Relaxed structures: Pm-3m NbIr3(100) on P4/nmm WO3(001)

2 cells of NbIr3(100) on 1 of WO3(001), with [01-1] along [100]; the film is strained by −3.6% and −3.6% in the plane and +2.7% along its normal. The learned potential PET-MAD placed the film on the substrate, for up to three pairs of terminations. DFT then relaxed up to 6 Å on each side of the interface, with the rest of the substrate held and the rest of the film rigid, and the same atoms of each slab alone.

The strained slab of Pm-3m NbIr3(100) alone (18 Ir and 6 Nb atoms), relaxed in r2SCAN+rVV10:
24
Lattice="5.3025 0 0 0 5.3025 0 0 0 23.04" pbc="T T F"
Nb 3.976 1.321 6.48
Nb 1.324 3.973 6.48
Ir 1.325 1.322 6.64
Ir 3.976 3.973 6.64
Ir 2.651 2.647 8.561
Ir 5.302 2.647 8.562
Ir 2.651 5.299 8.562
Ir 5.302 5.298 8.561
Ir 1.325 1.322 10.561
Nb 3.976 1.322 10.57
Nb 1.325 3.973 10.569
Ir 3.976 3.973 10.561
Ir 2.651 2.647 12.555
Ir 5.301 2.648 12.557
Ir 0 5.298 12.555
Ir 2.65 5.299 12.557
Ir 1.325 1.321 14.559
Nb 3.977 1.321 14.603
Nb 1.326 3.972 14.603
Ir 3.976 3.972 14.559
Ir 0 2.646 16.47
Ir 2.653 2.645 16.47
Ir 0.002 5.296 16.47
Ir 2.652 5.297 16.47

The interface (18 Ir, 6 Nb, 36 O and 12 W atoms), relaxed in r2SCAN+rVV10:
72
Lattice="5.3025 0 0 0 5.3025 0 0 0 50.4" pbc="T T F"
O 0 2.65 7.676
W 0.006 2.653 9.361
O 1.351 1.299 9.636
O 3.949 1.298 9.637
O 1.346 4.006 9.626
O 3.942 3.998 9.626
W 2.656 0.001 10.052
O 5.3 2.655 11.684
O 2.653 5.3 11.77
W 0 2.651 13.438
O 1.326 1.326 13.695
O 3.977 1.326 13.695
O 1.326 3.977 13.695
O 3.977 3.977 13.695
W 2.651 0 13.951
O 0 2.651 15.606
O 2.651 0 15.705
W 0 2.651 17.359
O 1.326 1.326 17.615
O 3.977 1.326 17.615
O 1.326 3.977 17.615
O 3.977 3.977 17.615
W 2.651 0 17.872
O 0 2.651 19.526
O 2.651 0 19.625
W 0 2.651 21.279
O 1.326 1.326 21.536
O 3.977 1.326 21.536
O 1.326 3.977 21.536
O 3.977 3.977 21.536
W 2.651 0 21.792
O 0 2.651 23.446
O 2.651 0 23.545
W 0 2.651 25.199
O 1.326 1.326 25.456
O 3.977 1.326 25.456
O 1.326 3.977 25.456
O 3.977 3.977 25.456
W 2.651 5.299 25.676
O 5.301 2.685 27.363
O 2.651 5.275 27.492
W 0.004 2.639 29.086
O 4.099 1.232 29.416
O 1.407 1.432 29.422
O 3.904 3.843 29.517
O 1.211 4.042 29.505
W 2.655 5.287 29.492
O 2.658 0.072 31.349
Ir 1.294 0.428 32.85
Ir 4.02 0.427 32.851
Ir 1.319 3.047 32.881
Ir 3.995 3.046 32.881
Nb 2.657 1.727 34.724
Nb 0.006 4.359 34.728
Ir 0.006 1.694 34.815
Ir 2.657 4.369 34.841
Ir 1.331 0.396 36.803
Ir 3.984 0.396 36.803
Ir 1.33 3.043 36.809
Ir 3.984 3.043 36.808
Ir 0.006 1.722 38.81
Nb 2.657 1.723 38.775
Nb 0.006 4.375 38.775
Ir 2.657 4.373 38.81
Ir 1.332 0.395 40.798
Ir 3.985 0.394 40.799
Ir 1.333 3.046 40.799
Ir 3.983 3.046 40.798
Ir 0.006 1.721 42.733
Ir 2.657 4.372 42.733
Nb 2.662 1.724 42.813
Nb 0.01 4.375 42.813

The strained slab of Pm-3m NbIr3(100) alone (18 Ir and 6 Nb atoms), relaxed in r2SCAN+rVV10:
24
Lattice="5.3025 0 0 0 5.3025 0 0 0 23.04" pbc="T T F"
Ir 1.33 0.303 6.543
Ir 3.982 0.303 6.543
Ir 1.331 2.954 6.543
Ir 3.982 2.954 6.543
Nb 2.656 1.628 8.38
Nb 0.005 4.279 8.38
Ir 0.005 1.628 8.494
Ir 2.656 4.279 8.494
Ir 1.33 0.303 10.461
Ir 3.982 0.302 10.461
Ir 1.331 2.954 10.461
Ir 3.982 2.954 10.461
Nb 2.656 1.629 12.435
Nb 0.005 4.28 12.435
Ir 0.005 1.628 12.469
Ir 2.656 4.279 12.469
Ir 1.331 0.301 14.458
Ir 3.984 0.3 14.459
Ir 1.332 2.951 14.459
Ir 3.982 2.952 14.458
Ir 0.005 1.627 16.392
Ir 2.656 4.278 16.392
Nb 2.66 1.63 16.473
Nb 0.009 4.281 16.473
